Computed properties of LiTlGeF6 (F-43m)

LiTlGeF6 was derived from NaTlGeF6 (F-43m; itself a randomly generated crystal) by replacing Na by Li.

How was it computed?
We optimised the atoms and lattice with plane-wave PBEsol in VASP, keeping the symmetry. We then ran the hybrid HSE06@PBE (GPAW) on the result. For comparison we relaxed it with the machine-learned potential PET-MAD-S 1.6.

Computing times, on virtual CPUs of a shared Intel Xeon server
Method | k-points | One run
PBEsol (VASP) | 6×6×6 | not given
r2SCAN+rVV10 (VASP) | 6×6×6 | not given
HSE06@PBE (GPAW) | 3×3×3 | 51 s on 2 CPUs
PET-MAD-S 1.6 | n/a | under 1 s on 1 CPU
One run is the wall time to compute the 9-atom cell from scratch, at fixed geometry with those k-points, plus any analysis of its bands, orbitals and charges, which differs between methods.

A machine-learned potential finds that this structure, once disturbed, distorts and gains at least 52 meV per atom. Spin-orbit coupling is left out of the properties listed below, though the crystal holds Tl.

What does the calculation predict?
Property | Method and value
Band gap (eV) | PBEsol gives 4.35, HSE06@PBE gives 5.65
Formation energy (eV/atom) | PBEsol gives −2.460, PET-MAD-S 1.6 gives −2.669
Volume per atom (Å³) | PBEsol gives 14.20, PET-MAD-S 1.6 gives 14.22
Mean static permittivity | PBEsol gives 15.9
Bulk modulus (GPa) | PET-MAD-S 1.6 gives 36
Harmonic-mean electron mass (m_e) | PBEsol gives 1.869

In PBEsol the gap is indirect; the valence edge is mainly Tl s and F p; the conduction edge is mainly Ge s and F p.

What is known of its stability?
At 0 K, PBEsol finds almost no stiffness against one strain, though local-orbital PBEsol in the program SIESTA finds no imaginary vibration at the zone centre.

Where are the atoms?
The crystal is cubic (F-43m). Its primitive cell in extended XYZ format, in Å:
9
Lattice="0 3.998 3.998 3.998 0 3.998 3.998 3.998 0" pbc="T T T"
F 0.172 1.999 1.999
F 1.999 3.826 1.999
F 1.999 1.999 0.172
F 1.999 1.999 3.826
F 1.999 0.172 1.999
F 3.826 1.999 1.999
Li 5.997 5.997 5.997
Ge 1.999 1.999 1.999
Tl 3.998 3.998 3.998